Relaxed structures from a DFT study of these cases:
- methoxo(methyl)bis(methylcyclopentadienyl)hafnium adsorbed on amorphous WO3 with 4.1 OH per nm² (a model of tungsten's native oxide)
- the reaction O-H* + Hf(MeCp)2Me(OMe) → O-Hf(MeCp)2Me* + MeOH (Hf(MeCp)2Me(OMe) = methoxo(methyl)bis(methylcyclopentadienyl)hafnium) on amorphous WO3 with 4.1 OH per nm² (a model of tungsten's native oxide)
- the reaction O-H* + Hf(MeCp)2Me(OMe) → O-Hf(MeCp)2(OMe)* + CH4 (Hf(MeCp)2Me(OMe) = methoxo(methyl)bis(methylcyclopentadienyl)hafnium) on amorphous WO3 with 4.1 OH per nm² (a model of tungsten's native oxide)
- the reaction Hf(MeCp)2Me(OMe) → Hf(MeCp)2(OMe)* + Me* (Hf(MeCp)2Me(OMe) = methoxo(methyl)bis(methylcyclopentadienyl)hafnium) on amorphous WO3 with 4.1 OH per nm² (a model of tungsten's native oxide)

They can include metastable forms and reference structures, such as a clean host or a free molecule. Learned potentials proposed many of the starting structures, and made any amorphous part.

A slab (C14H26HfO76W24), relaxed in r2SCAN+rVV10 with the first 41 atoms held:
141
Lattice="13 0 0 -6.5 11.2583 0 0 0 35" pbc="T T F"
O 9.265 6.312 6
O 4.03 7.802 6.834
O 5.082 1.396 6.901
O 6.802 7.093 6.996
W 8.525 6.497 7.505
O 9.619 2.319 7.848
W 5.19 7.299 7.954
O -4.59 11.031 8.09
O 8.461 4.839 8.161
O -3.351 7.589 8.39
W 5.209 1.922 8.495
O -0.436 8.037 8.542
O 4.078 3.421 8.591
O 6.772 2.964 8.651
O 0 2.267 8.779
O 4.562 5.848 8.786
O 1.914 5.646 9.039
W 8.707 3.062 9.056
O 5.324 8.605 9.173
O 6.236 0.538 9.312
O -2.498 9.728 9.434
O 3.776 1.086 9.534
O 7.17 6.813 9.628
W -1.751 8.041 9.59
W 3.144 4.679 9.686
W -3.952 10.958 9.659
O -5.116 9.355 10.006
O -2.032 6.262 10.066
O 8.383 1.628 10.191
O 9.856 3.882 10.182
O 2.038 3.284 10.321
W 0.402 2.379 10.408
O 1.269 0.734 10.642
O -0.513 4.042 10.75
W 6.707 8.163 10.662
W 7.045 0.512 11.014
O 11.819 1.503 11.228
O 2.555 7.682 11.188
O 1.342 10.29 11.179
O 3.686 5.254 11.292
O -0.996 8.367 11.286
O 5.689 9.826 11.339
W -1.935 4.931 11.46
O 5.273 7.284 11.63
O 5.364 0.2 11.74
O -3.506 10.4 11.784
O 9.235 5.742 12.004
O 7.736 7.886 12.199
W 5.117 11.239 12.225
O -1.007 6.11 12.445
W 3.583 7.037 12.361
O 7.277 1.632 12.519
O 3.227 1.691 12.642
O 3.464 10.974 12.731
O 10.615 3.756 12.79
W 3.883 0.153 12.946
O 0.621 2.838 12.894
W -0.71 8.166 13.171
O 1.009 8.658 13.349
W 8.758 6.804 13.351
O -2.718 7.718 13.387
O 2.375 6.001 13.478
O 3.6 8.449 13.56
O 12.601 0.006 13.679
O -1.357 9.71 13.656
O 7.256 5.872 14.032
O 4.651 5.853 14.102
O 5.291 0.94 14.247
W 6.786 1.913 14.337
O 6.075 3.507 14.281
O 8.629 2.912 14.378
W 2.421 9.775 14.435
O 1.411 11.221 14.436
O -3.704 10.907 14.535
W 0.707 3.257 14.573
O 9.703 5.494 14.61
O 10.914 1.805 14.777
O 2.585 3.492 14.758
W 10.15 3.726 14.751
O -0.921 4.086 14.818
O -0.603 7.175 14.833
O 8.209 8.196 14.841
H -1.407 6.659 15.003
W 3.091 5.308 15.107
O 3.965 10.466 15.343
W 6.103 5.463 15.44
H 0.48 5.816 15.406
O 0.418 1.786 15.54
O 1.102 5.064 15.544
W -4.655 9.794 15.611
W 11.759 0.503 15.707
O 1.846 8.941 15.832
O 6.716 10.461 16.092
O 7.079 1.832 16.174
O 4.456 4.647 16.168
O 2.904 6.721 16.247
H 2.353 7.56 16.18
H -0.714 10.419 16.23
O 6.118 6.926 16.297
H 7.196 3.46 16.542
O 10.101 3.666 16.595
O 7.159 4.453 16.585
H 6.892 1.061 16.892
H 4.477 1.901 16.896
O -3.764 9.58 17.048
O 11.388 0.925 17.312
H 9.757 3.091 17.301
C -0.554 10.256 17.299
H 0.079 9.377 17.422
H 3.564 0.633 17.734
H 2.968 2.291 17.706
C 3.872 1.678 17.775
H -1.521 10.082 17.771
O 6.58 0.145 17.862
H 2.38 9.961 17.918
H 8.169 3.065 18.448
H 9.246 1.623 18.529
H 5.844 3.739 18.503
C 2.87 9.833 18.884
H 3.793 10.412 18.869
C 4.593 1.988 19.044
H 3.134 8.776 18.973
C 8.544 2.26 19.084
C 5.508 3.04 19.255
Hf 6.837 0.921 19.706
H 0.163 9.008 19.765
H 9.106 2.727 19.898
C 1.99 10.259 20.012
C 4.451 1.305 20.281
C 0.695 9.768 20.319
H 3.813 0.448 20.452
C 5.889 3.047 20.624
H 9.711 0.558 21.011
C 2.295 11.247 20.978
H 6.575 3.742 21.084
C 5.218 1.989 21.264
C 0.213 10.44 21.464
C 7.705 0.107 21.873
H -0.742 10.276 21.941
H 5.287 1.726 22.308
H 7.648 0.771 22.722

A slab (C14H26HfO76W24), relaxed in r2SCAN+rVV10 with the first 41 atoms held:
141
Lattice="13 0 0 -6.5 11.2583 0 0 0 35" pbc="T T F"
O 9.265 6.312 6
O 4.03 7.802 6.834
O 5.082 1.396 6.901
O 6.802 7.093 6.996
W 8.525 6.497 7.505
O 9.619 2.319 7.848
W 5.19 7.299 7.954
O -4.59 11.031 8.09
O 8.461 4.839 8.161
O -3.351 7.589 8.39
W 5.209 1.922 8.495
O -0.436 8.037 8.542
O 4.078 3.421 8.591
O 6.772 2.964 8.651
O 0 2.267 8.779
O 4.562 5.848 8.786
O 1.914 5.646 9.039
W 8.707 3.062 9.056
O 5.324 8.605 9.173
O 6.236 0.538 9.312
O -2.498 9.728 9.434
O 3.776 1.086 9.534
O 7.17 6.813 9.628
W -1.751 8.041 9.59
W 3.144 4.679 9.686
W -3.952 10.958 9.659
O -5.116 9.355 10.006
O -2.032 6.262 10.066
O 8.383 1.628 10.191
O 9.856 3.882 10.182
O 2.038 3.284 10.321
W 0.402 2.379 10.408
O 1.269 0.734 10.642
O -0.513 4.042 10.75
W 6.707 8.163 10.662
W 7.045 0.512 11.014
O 11.819 1.503 11.228
O 2.555 7.682 11.188
O 1.342 10.29 11.179
O 3.686 5.254 11.292
O -0.996 8.367 11.286
O 5.69 9.827 11.324
W -1.938 4.941 11.455
O 5.279 7.288 11.645
O -3.481 10.372 11.75
O 5.385 0.193 11.753
O 9.282 5.764 12.069
O 7.77 7.856 12.162
W 5.132 11.236 12.224
O -0.986 6.111 12.434
W 3.584 7.039 12.363
O 7.27 1.676 12.517
O 3.203 1.61 12.741
O 3.481 10.963 12.725
O 0.651 2.845 12.846
O 10.644 3.742 12.792
W 3.882 0.067 12.976
W -0.672 8.136 13.167
W 8.759 6.862 13.4
O 1.046 8.645 13.362
O 2.41 6.002 13.487
O -2.673 7.701 13.469
O 3.608 8.446 13.577
O -1.292 9.689 13.647
O 6.132 11.233 13.669
O 4.699 5.842 14.137
O 7.301 5.878 14.101
O 5.335 0.908 14.245
W 6.818 1.881 14.324
O 8.646 2.906 14.361
O 6.097 3.468 14.412
W 2.43 9.765 14.449
O 1.46 11.254 14.433
W 0.746 3.258 14.528
O -3.608 10.713 14.511
O 10.968 1.769 14.699
O 2.63 3.514 14.697
W 10.176 3.722 14.712
O 9.725 5.472 14.677
O 8.146 8.346 14.674
O -0.871 4.081 14.786
O -0.536 7.127 14.819
H -1.321 6.57 14.949
W 3.13 5.307 15.127
O 3.991 10.461 15.344
O 0.474 1.769 15.471
W 6.135 5.462 15.503
H 0.533 5.788 15.465
O 1.152 5.032 15.58
W 11.805 0.486 15.653
H 3.076 1.4 15.727
W -4.592 9.77 15.78
O 1.834 9.007 15.872
O 6.723 10.411 16.102
O 7.147 1.775 16.231
O 4.47 4.665 16.224
O 2.915 6.757 16.216
H 2.314 7.55 16.232
O 6.149 6.935 16.346
H 7.696 1.066 16.581
H 7.322 3.504 16.643
O 10.202 3.51 16.569
O 7.211 4.482 16.651
C 3.215 1.178 16.78
H -0.827 10.39 16.794
H 4.276 1.269 17.021
H 10.615 2.774 17.058
H -1.603 7.844 17.082
O -3.987 8.76 17.083
O -3.731 11.115 17.066
O 11.427 1.028 17.237
H 2.648 1.892 17.381
C -0.95 9.868 17.735
C -1.342 8.515 17.883
H 8.536 6.55 18.139
H 6.76 8.825 18.458
H 6.215 1.211 18.576
Hf -3.224 9.853 18.897
C -0.701 10.405 19.021
H 4.075 1.396 19.188
C 8.456 6.56 19.227
H 7.537 0.319 19.333
C 6.45 0.453 19.323
C -1.392 8.222 19.256
C 7.427 8.942 19.301
H 7.571 5.973 19.484
H 9.323 6.045 19.642
C 3.417 0.716 19.727
H -1.663 7.272 19.689
H 2.426 1.182 19.755
C 8.335 7.95 19.761
C -1.022 9.397 19.963
H -5.98 11.015 19.975
C -5.439 10.09 20.1
H 6.158 0.836 20.3
H 3.778 0.692 20.761
C -3.995 8.502 20.883
H -0.941 9.499 21.036
C -4.453 9.821 21.083
H -3.253 7.994 21.479
H -4.123 10.501 21.851

A slab (C14H26HfO76W24), relaxed in r2SCAN+rVV10 with the first 41 atoms held:
141
Lattice="13 0 0 -6.5 11.2583 0 0 0 35" pbc="T T F"
O 9.265 6.312 6
O 4.03 7.802 6.834
O 5.082 1.396 6.901
O 6.802 7.093 6.996
W 8.525 6.497 7.505
O 9.619 2.319 7.848
W 5.19 7.299 7.954
O -4.59 11.031 8.09
O 8.461 4.839 8.161
O -3.351 7.589 8.39
W 5.209 1.922 8.495
O -0.436 8.037 8.542
O 4.078 3.421 8.591
O 6.772 2.964 8.651
O 0 2.267 8.779
O 4.562 5.848 8.786
O 1.914 5.646 9.039
W 8.707 3.062 9.056
O 5.324 8.605 9.173
O 6.236 0.538 9.312
O -2.498 9.728 9.434
O 3.776 1.086 9.534
O 7.17 6.813 9.628
W -1.751 8.041 9.59
W 3.144 4.679 9.686
W -3.952 10.958 9.659
O -5.116 9.355 10.006
O -2.032 6.262 10.066
O 8.383 1.628 10.191
O 9.856 3.882 10.182
O 2.038 3.284 10.321
W 0.402 2.379 10.408
O 1.269 0.734 10.642
O -0.513 4.042 10.75
W 6.707 8.163 10.662
W 7.045 0.512 11.014
O 11.819 1.503 11.228
O 2.555 7.682 11.188
O 1.342 10.29 11.179
O 3.686 5.254 11.292
O -0.996 8.367 11.286
O 5.669 9.83 11.292
W -1.935 4.948 11.446
O 5.275 7.293 11.639
O 5.403 0.17 11.782
O -3.463 10.349 11.771
O 9.284 5.763 12.066
O 7.764 7.872 12.179
W 5.119 11.232 12.203
O -0.973 6.111 12.414
W 3.581 7.046 12.374
O 7.289 1.691 12.509
O 3.199 1.577 12.731
O 3.461 10.979 12.713
O 0.594 2.714 12.781
O 10.662 3.739 12.784
W 3.884 0.046 13.004
W -0.647 8.153 13.158
O 1.078 8.766 13.28
W 8.787 6.88 13.396
O -2.648 7.716 13.394
O 2.342 6.081 13.532
O 3.636 8.475 13.549
O 6.136 11.197 13.634
O -1.272 9.674 13.738
O 4.648 5.861 14.113
O 7.301 5.922 14.103
O 5.342 0.948 14.243
W 6.829 1.92 14.31
O 7.956 0.046 14.447
O 8.695 2.922 14.401
W 0.758 3.186 14.449
O 6.128 3.515 14.361
O 2.596 3.584 14.369
W 2.402 9.8 14.368
O 11.073 1.829 14.635
O 9.744 5.479 14.647
O -3.598 10.735 14.563
W 10.226 3.745 14.688
O -0.732 4.221 14.693
H -0.671 6.166 14.673
O -0.415 7.107 14.711
O -4.752 8.329 14.744
W 3.061 5.291 15.111
O 3.995 10.513 15.296
O 0.549 1.712 15.419
W 6.093 5.513 15.456
W 11.817 0.485 15.601
O 1.879 9.018 15.809
W -4.574 9.772 15.845
H 3.412 1.4 15.884
O 1.357 4.573 16.019
H 2.247 7.594 16.125
O 6.737 10.414 16.066
O 7.126 1.841 16.219
O 4.42 4.648 16.158
O 2.734 6.717 16.198
O 6.048 6.984 16.294
H -1.127 8.564 16.284
O 10.376 3.556 16.536
H 0.75 5.185 16.452
H -1.125 11.228 16.505
H 7.545 1.063 16.604
H 7.239 3.564 16.653
O 7.129 4.54 16.65
C 3.153 1.201 16.926
H 10.734 2.781 17.013
O -3.677 11.091 17.119
O 11.448 1.057 17.179
H 2.303 1.829 17.202
O -4.095 8.792 17.233
C -0.892 9.129 17.172
C -0.879 10.537 17.296
H 4.004 1.461 17.554
H -2.628 6.832 18.265
C -0.506 8.584 18.416
H 0.877 0.912 18.478
H 5.801 1.771 18.563
H -0.403 7.538 18.648
C -0.525 10.878 18.622
Hf -2.751 9.632 18.744
H 6.539 10.635 18.704
C 0.612 0.153 19.211
C 6.244 0.985 19.173
H 7.322 1.174 19.206
C -2.906 7.388 19.167
C -0.306 9.651 19.314
H -3.947 7.134 19.385
H -0.056 0.625 19.937
H 3.273 1.268 19.924
C -4.699 10.847 19.906
H -2.293 7.012 19.992
C 3.023 0.254 20.203
H 5.878 1.097 20.195
H 0.005 9.559 20.344
H 7.626 8.792 20.371
C -4.621 9.56 20.468
C -2.693 10.651 21.014
C -3.387 9.436 21.156
H -1.729 10.881 21.438
H -3.046 8.563 21.688

A slab (C14H26HfO76W24), relaxed in r2SCAN+rVV10 with the first 41 atoms held:
141
Lattice="13 0 0 -6.5 11.2583 0 0 0 35" pbc="T T F"
O 9.265 6.312 6
O 4.03 7.802 6.834
O 5.082 1.396 6.901
O 6.802 7.093 6.996
W 8.525 6.497 7.505
O 9.619 2.319 7.848
W 5.19 7.299 7.954
O -4.59 11.031 8.09
O 8.461 4.839 8.161
O -3.351 7.589 8.39
W 5.209 1.922 8.495
O -0.436 8.037 8.542
O 4.078 3.421 8.591
O 6.772 2.964 8.651
O 0 2.267 8.779
O 4.562 5.848 8.786
O 1.914 5.646 9.039
W 8.707 3.062 9.056
O 5.324 8.605 9.173
O 6.236 0.538 9.312
O -2.498 9.728 9.434
O 3.776 1.086 9.534
O 7.17 6.813 9.628
W -1.751 8.041 9.59
W 3.144 4.679 9.686
W -3.952 10.958 9.659
O -5.116 9.355 10.006
O -2.032 6.262 10.066
O 8.383 1.628 10.191
O 9.856 3.882 10.182
O 2.038 3.284 10.321
W 0.402 2.379 10.408
O 1.269 0.734 10.642
O -0.513 4.042 10.75
W 6.707 8.163 10.662
W 7.045 0.512 11.014
O 11.819 1.503 11.228
O 2.555 7.682 11.188
O 1.342 10.29 11.179
O 3.686 5.254 11.292
O -0.996 8.367 11.286
O 5.69 9.836 11.323
W -1.931 4.936 11.453
O 5.272 7.297 11.641
O 5.378 0.174 11.745
O -3.503 10.408 11.778
O 9.24 5.735 12.027
O 7.751 7.877 12.187
W 5.131 11.238 12.231
O -1.01 6.112 12.44
W 3.577 7.036 12.368
O 7.249 1.657 12.511
O 3.273 1.711 12.597
O 3.477 10.966 12.725
O 10.626 3.743 12.78
W 3.886 0.164 12.937
O 0.632 2.807 12.865
W -0.714 8.172 13.177
O 1.001 8.694 13.336
W 8.746 6.806 13.362
O -2.716 7.692 13.434
O 2.375 6.004 13.487
O 3.585 8.45 13.568
O -1.387 9.703 13.672
O 6.127 11.208 13.683
O 4.666 5.845 14.112
O 7.267 5.867 14.06
O 5.307 0.938 14.248
W 6.8 1.917 14.333
O 6.081 3.505 14.327
O 8.627 2.907 14.356
W 2.403 9.782 14.429
O 1.418 11.247 14.419
W 0.722 3.243 14.545
O -3.755 10.96 14.49
O 9.699 5.469 14.648
O 10.956 1.786 14.661
O 2.605 3.497 14.674
W 10.163 3.72 14.71
O -0.885 4.102 14.771
O -0.551 7.18 14.812
O 8.149 8.241 14.787
H -1.322 6.627 15.016
W 3.101 5.294 15.111
O 3.952 10.478 15.344
O 0.436 1.773 15.508
W 6.105 5.464 15.475
O 1.152 4.975 15.649
H 0.515 5.714 15.648
W -4.711 9.84 15.556
W 11.743 0.514 15.676
O 1.815 8.971 15.831
O 6.675 10.487 16.138
O 7.112 1.822 16.205
O 4.453 4.65 16.189
O 2.898 6.742 16.205
H 2.338 7.568 16.156
O 6.112 6.944 16.302
H -0.777 10.306 16.487
H 3.765 0.93 16.562
O 10.178 3.527 16.553
O 7.171 4.484 16.625
H 6.961 1.019 16.75
H 7.246 3.501 16.663
H -2.145 7.794 16.795
O -3.777 9.6 16.951
H 10.522 2.79 17.092
O 11.323 1.076 17.235
H 0.449 7.742 17.462
C -0.586 10.714 17.473
C 3.859 1.069 17.639
H 3.923 2.144 17.826
C -1.743 7.512 17.756
H 1.378 9.798 18.043
H 2.951 0.7 18.12
C -0.368 7.47 18.109
C 5.084 0.389 18.161
C 0.554 10.444 18.295
H 8.487 7.686 18.369
H 8.745 5.946 18.453
C 9.012 6.902 18.915
C -2.51 7.099 18.877
H -5.12 10.085 19.132
C 5.679 0.626 19.416
Hf -1.429 9.364 19.422
C -0.282 7.099 19.463
C 0.391 11.156 19.495
C -1.605 6.875 19.933
H 8.641 6.894 19.94
O -3.22 9.851 19.873
H 0.621 7.011 20.047
C -4.556 10.174 20.069
H 5.271 1.26 20.189
H 1.069 11.148 20.334
H -4.658 11.203 20.434
H -5.014 9.504 20.805
H -1.876 6.581 20.936
C -0.703 9.351 21.551
H 0.345 9.068 21.69
H -0.834 10.342 21.998
H -1.305 8.649 22.136

A slab (C14H26HfO76W24), relaxed in r2SCAN+rVV10 with the first 41 atoms held:
141
Lattice="13 0 0 -6.5 11.2583 0 0 0 35" pbc="T T F"
O 9.265 6.312 6
O 4.03 7.802 6.834
O 5.082 1.396 6.901
O 6.802 7.093 6.996
W 8.525 6.497 7.505
O 9.619 2.319 7.848
W 5.19 7.299 7.954
O -4.59 11.031 8.09
O 8.461 4.839 8.161
O -3.351 7.589 8.39
W 5.209 1.922 8.495
O -0.436 8.037 8.542
O 4.078 3.421 8.591
O 6.772 2.964 8.651
O 0 2.267 8.779
O 4.562 5.848 8.786
O 1.914 5.646 9.039
W 8.707 3.062 9.056
O 5.324 8.605 9.173
O 6.236 0.538 9.312
O -2.498 9.728 9.434
O 3.776 1.086 9.534
O 7.17 6.813 9.628
W -1.751 8.041 9.59
W 3.144 4.679 9.686
W -3.952 10.958 9.659
O -5.116 9.355 10.006
O -2.032 6.262 10.066
O 8.383 1.628 10.191
O 9.856 3.882 10.182
O 2.038 3.284 10.321
W 0.402 2.379 10.408
O 1.269 0.734 10.642
O -0.513 4.042 10.75
W 6.707 8.163 10.662
W 7.045 0.512 11.014
O 11.819 1.503 11.228
O 2.555 7.682 11.188
O 1.342 10.29 11.179
O 3.686 5.254 11.292
O -0.996 8.367 11.286
O 5.691 9.835 11.324
W -1.931 4.935 11.453
O 5.274 7.294 11.639
O 5.375 0.179 11.745
O -3.503 10.41 11.784
O 9.24 5.731 12.028
O 7.751 7.875 12.185
W 5.131 11.238 12.231
O -1.01 6.113 12.442
W 3.579 7.035 12.366
O 7.251 1.654 12.511
O 3.266 1.708 12.617
O 3.477 10.964 12.725
O 10.634 3.744 12.779
W 3.888 0.162 12.946
O 0.636 2.823 12.868
W -0.716 8.164 13.177
O 0.999 8.678 13.345
W 8.743 6.802 13.362
O -2.72 7.691 13.435
O 2.383 6 13.481
O 3.588 8.448 13.567
O -1.384 9.699 13.667
O 6.128 11.214 13.681
O 4.669 5.843 14.114
O 7.266 5.862 14.059
O 5.313 0.933 14.248
W 6.803 1.913 14.334
O 8.626 2.917 14.328
O 6.08 3.499 14.34
W 2.409 9.777 14.432
O 1.422 11.241 14.421
W 0.721 3.254 14.548
O -3.739 10.949 14.513
O 10.947 1.783 14.661
O 2.604 3.496 14.708
W 10.158 3.721 14.708
O 9.7 5.472 14.651
O -0.895 4.095 14.782
O -0.567 7.174 14.827
O 8.141 8.237 14.783
H -1.351 6.635 15.018
W 3.107 5.298 15.112
O 3.957 10.475 15.343
O 0.427 1.783 15.51
W 6.109 5.459 15.482
H 0.508 5.772 15.523
O 1.136 5.023 15.591
W -4.71 9.828 15.565
W 11.744 0.517 15.674
O 1.824 8.967 15.835
O 6.68 10.494 16.134
O 7.147 1.831 16.196
O 4.459 4.654 16.195
O 2.911 6.74 16.213
H 2.344 7.562 16.168
O 6.117 6.942 16.304
H -0.777 10.024 16.376
O 10.154 3.513 16.55
O 7.184 4.486 16.629
H 7.13 1.011 16.734
H 7.274 3.504 16.658
H -2.038 7.713 16.986
O -3.791 9.567 16.968
H 10.507 2.776 17.085
O 11.316 1.074 17.234
C -0.651 10.619 17.268
H 3.919 0.459 17.429
H 0.573 7.79 17.619
C 4.906 0.262 17.819
C -1.614 7.545 17.965
H 1.41 10.082 17.958
C 0.512 10.664 18.093
C -0.234 7.572 18.3
H -4.353 7.585 18.434
C 5.455 0.849 18.981
H 2.058 0.104 19.124
H 8.924 5.973 19.087
C -2.357 7.238 19.133
C 6.751 0.308 19.152
C -3.832 7.031 19.215
Hf -1.333 9.565 19.418
H 4.982 2.875 19.477
H -5.133 9.786 19.54
C -0.124 7.349 19.684
H 3.719 1.719 19.895
C 4.799 1.865 19.855
O -3.129 9.998 19.936
C -4.404 10.541 19.852
H 7.425 0.542 19.962
C -1.436 7.151 20.196
H -4.222 7.353 20.182
H 0.787 7.345 20.262
H -4.712 10.934 20.827
H 5.184 1.818 20.874
H -1.689 6.969 21.23
H 0.664 9.705 21.5
C -0.419 9.854 21.455
H -0.62 10.865 21.825
H -0.869 9.155 22.167

A slab (C14H26HfO76W24), relaxed in r2SCAN+rVV10 with the first 41 atoms held:
141
Lattice="13 0 0 -6.5 11.2583 0 0 0 35" pbc="T T F"
O 9.265 6.312 6
O 4.03 7.802 6.834
O 5.082 1.396 6.901
O 6.802 7.093 6.996
W 8.525 6.497 7.505
O 9.619 2.319 7.848
W 5.19 7.299 7.954
O -4.59 11.031 8.09
O 8.461 4.839 8.161
O -3.351 7.589 8.39
W 5.209 1.922 8.495
O -0.436 8.037 8.542
O 4.078 3.421 8.591
O 6.772 2.964 8.651
O 0 2.267 8.779
O 4.562 5.848 8.786
O 1.914 5.646 9.039
W 8.707 3.062 9.056
O 5.324 8.605 9.173
O 6.236 0.538 9.312
O -2.498 9.728 9.434
O 3.776 1.086 9.534
O 7.17 6.813 9.628
W -1.751 8.041 9.59
W 3.144 4.679 9.686
W -3.952 10.958 9.659
O -5.116 9.355 10.006
O -2.032 6.262 10.066
O 8.383 1.628 10.191
O 9.856 3.882 10.182
O 2.038 3.284 10.321
W 0.402 2.379 10.408
O 1.269 0.734 10.642
O -0.513 4.042 10.75
W 6.707 8.163 10.662
W 7.045 0.512 11.014
O 11.819 1.503 11.228
O 2.555 7.682 11.188
O 1.342 10.29 11.179
O 3.686 5.254 11.292
O -0.996 8.367 11.286
O 5.691 9.831 11.324
W -1.933 4.932 11.446
O 5.277 7.288 11.636
O 5.353 0.176 11.729
O -3.519 10.397 11.788
O 9.237 5.73 12.026
O 7.748 7.887 12.197
W 5.125 11.235 12.226
O -1.013 6.109 12.441
W 3.582 7.035 12.362
O 7.259 1.617 12.507
O 3.241 1.694 12.633
O 3.477 10.955 12.723
O 10.636 3.737 12.773
W 3.891 0.153 12.937
O 0.635 2.835 12.86
W -0.719 8.152 13.174
O 1.001 8.64 13.346
W 8.737 6.801 13.357
O -2.724 7.688 13.432
O 2.372 5.995 13.472
O 3.596 8.439 13.566
O -1.375 9.69 13.66
O 6.118 11.217 13.681
O 7.247 5.864 14.032
O 4.648 5.85 14.108
O 5.277 0.914 14.269
O 8.604 2.921 14.285
O 6.035 3.501 14.286
W 6.768 1.91 14.357
W 2.397 9.756 14.436
O 1.403 11.201 14.406
W 0.705 3.255 14.543
O -3.739 10.907 14.524
O 10.924 1.764 14.659
W 10.131 3.706 14.687
O 9.685 5.461 14.65
O 2.589 3.488 14.755
O -0.918 4.068 14.792
O -0.588 7.153 14.836
O 8.169 8.201 14.835
H -1.398 6.651 15.019
W 3.088 5.303 15.101
H 0.478 5.815 15.374
O 3.949 10.462 15.352
O 0.419 1.778 15.5
O 1.098 5.061 15.523
W 6.101 5.43 15.451
W -4.694 9.804 15.595
W 11.737 0.502 15.658
O 1.812 8.934 15.834
O 7.147 1.851 16.134
O 6.685 10.478 16.114
O 4.448 4.638 16.181
O 2.893 6.713 16.246
H 2.342 7.551 16.177
O 6.121 6.889 16.319
H 7.29 3.441 16.475
O 10.118 3.478 16.539
O 7.192 4.433 16.566
H 4.379 2.088 16.737
H 4.026 0.346 16.913
H 10.51 2.722 17.02
O -3.785 9.599 17.025
H 6.409 1.365 17.1
H -0.804 9.396 17.098
O 11.339 1.074 17.227
C 4.383 1.239 17.422
H -1.63 8.016 17.798
H 0.141 8.096 17.815
H 8.87 0.365 17.914
O 5.728 1.019 17.882
C -0.772 8.68 17.924
H 1.642 10.012 17.893
H 3.746 1.465 18.277
H 5.472 3.711 18.466
C 1.955 10.83 18.547
H 8.188 3.013 18.576
H -2.744 10.457 19.171
H 2.781 10.456 19.159
C -0.827 9.349 19.258
C 7.851 2.636 19.531
Hf 6.697 0.395 19.628
C 5.508 3.755 19.554
C -1.858 10.197 19.731
H 5.693 4.799 19.819
H 4.526 3.485 19.948
C 6.585 2.887 20.114
H 9.603 1.462 20.236
H 1.049 8.677 20.235
C 0.134 9.247 20.293
C 8.601 1.819 20.411
C -1.539 10.617 21.043
C 6.542 2.181 21.341
C -0.299 10.025 21.395
C 7.793 1.529 21.53
H -2.144 11.251 21.672
H 5.711 2.175 22.03
H 0.207 10.125 22.342
H 8.08 0.939 22.386

A slab (C13H22HfO75W24), relaxed in r2SCAN+rVV10 with the first 41 atoms held:
135
Lattice="13 0 0 -6.5 11.2583 0 0 0 35" pbc="T T F"
O 9.265 6.312 6
O 4.03 7.802 6.834
O 5.083 1.396 6.901
O 6.802 7.093 6.996
W 8.525 6.497 7.505
O 9.619 2.319 7.848
W 5.19 7.299 7.954
O -4.59 11.031 8.09
O 8.461 4.839 8.161
O -3.351 7.589 8.39
W 5.209 1.922 8.495
O -0.436 8.037 8.541
O 4.078 3.421 8.591
O 6.772 2.964 8.651
O 0 2.267 8.779
O 4.562 5.848 8.786
O 1.914 5.646 9.039
W 8.707 3.062 9.056
O 5.324 8.605 9.173
O 6.236 0.538 9.312
O -2.498 9.727 9.434
O 3.776 1.086 9.534
O 7.17 6.813 9.628
W -1.751 8.041 9.59
W 3.143 4.679 9.686
W -3.952 10.958 9.659
O -5.116 9.355 10.006
O -2.032 6.262 10.066
O 8.383 1.628 10.191
O 9.856 3.882 10.182
O 2.038 3.284 10.321
W 0.402 2.379 10.408
O 1.269 0.734 10.642
W 6.707 8.163 10.662
O -0.513 4.042 10.75
W 7.045 0.512 11.014
O 11.819 1.503 11.228
O 2.555 7.682 11.188
O 1.342 10.29 11.179
O 3.686 5.254 11.291
O -0.996 8.367 11.286
O 5.695 9.836 11.354
W -1.946 4.903 11.486
O 5.255 7.297 11.634
O 5.368 0.188 11.734
O -3.505 10.418 11.786
O 9.201 5.715 11.995
O 7.709 7.865 12.204
W 5.098 11.248 12.214
W 3.577 7.034 12.363
O 7.23 1.669 12.509
O -1.017 6.116 12.459
O 3.24 1.705 12.661
O 3.446 10.986 12.681
O 10.65 3.744 12.776
O 0.585 2.84 12.925
W 3.893 0.162 12.951
W -0.77 8.132 13.16
O -2.738 7.71 13.333
W 8.748 6.755 13.361
O 0.983 8.65 13.391
O 2.347 5.996 13.467
O 3.565 8.446 13.578
O -1.385 9.69 13.64
O 12.544 0.037 13.719
O 7.202 5.877 14.033
O 4.612 5.844 14.1
O 5.325 0.918 14.227
W 6.801 1.936 14.326
O 8.586 2.906 14.317
O 7.947 0.002 14.428
O 6.026 3.492 14.38
W 2.308 9.718 14.416
O -3.69 10.902 14.537
W 0.657 3.252 14.603
O 9.662 5.524 14.62
O 2.54 3.498 14.798
O -0.66 7.163 14.841
O 10.839 1.757 14.897
W 10.073 3.727 14.892
O -0.986 4.029 14.897
O 8.266 8.16 14.869
H -1.458 6.635 15.012
W 3.04 5.314 15.103
O 3.968 10.415 15.309
H 0.418 5.835 15.369
O 0.384 1.76 15.548
O 1.042 5.085 15.523
W 6.058 5.507 15.462
W 11.744 0.409 15.624
W -4.61 9.767 15.615
O 1.779 9.033 15.899
O 6.729 10.398 16.038
O 7.087 1.824 16.227
O 4.408 4.707 16.19
O 2.839 6.753 16.222
H 2.232 7.537 16.211
O 6.047 7.001 16.268
H 7.65 1.149 16.619
H 7.253 3.576 16.649
O 9.898 3.642 16.593
O 7.131 4.551 16.626
O -3.76 9.596 17.081
O 11.512 0.738 17.359
H -0.886 3.631 17.533
H 4.25 8.976 17.605
H 1.309 2.248 18.287
H 2.852 9.811 18.301
C -0.62 3.35 18.541
C 3.729 9.204 18.536
H 6.616 9.678 18.513
H 9.206 2.328 18.819
H 9.836 4.487 18.823
C 0.534 2.625 18.94
H 3.366 8.255 18.94
H 8.865 0.651 19.286
Hf 11.634 1.104 19.383
C 6.043 10.012 19.367
C 9.452 1.541 19.54
C 4.639 9.874 19.51
C -1.391 3.65 19.689
C -2.589 4.534 19.746
H -2.27 5.571 19.883
C 0.478 2.467 20.341
H 9.099 1.881 20.519
C 6.557 10.666 20.505
H 9.76 4.274 20.581
H -5.403 10.887 20.686
C -0.721 3.066 20.798
C 4.289 10.459 20.753
H 1.211 1.969 20.955
H 3.291 10.522 21.158
C 5.467 10.951 21.368
H -1.055 3.117 21.825
H 12.027 0.18 22.33
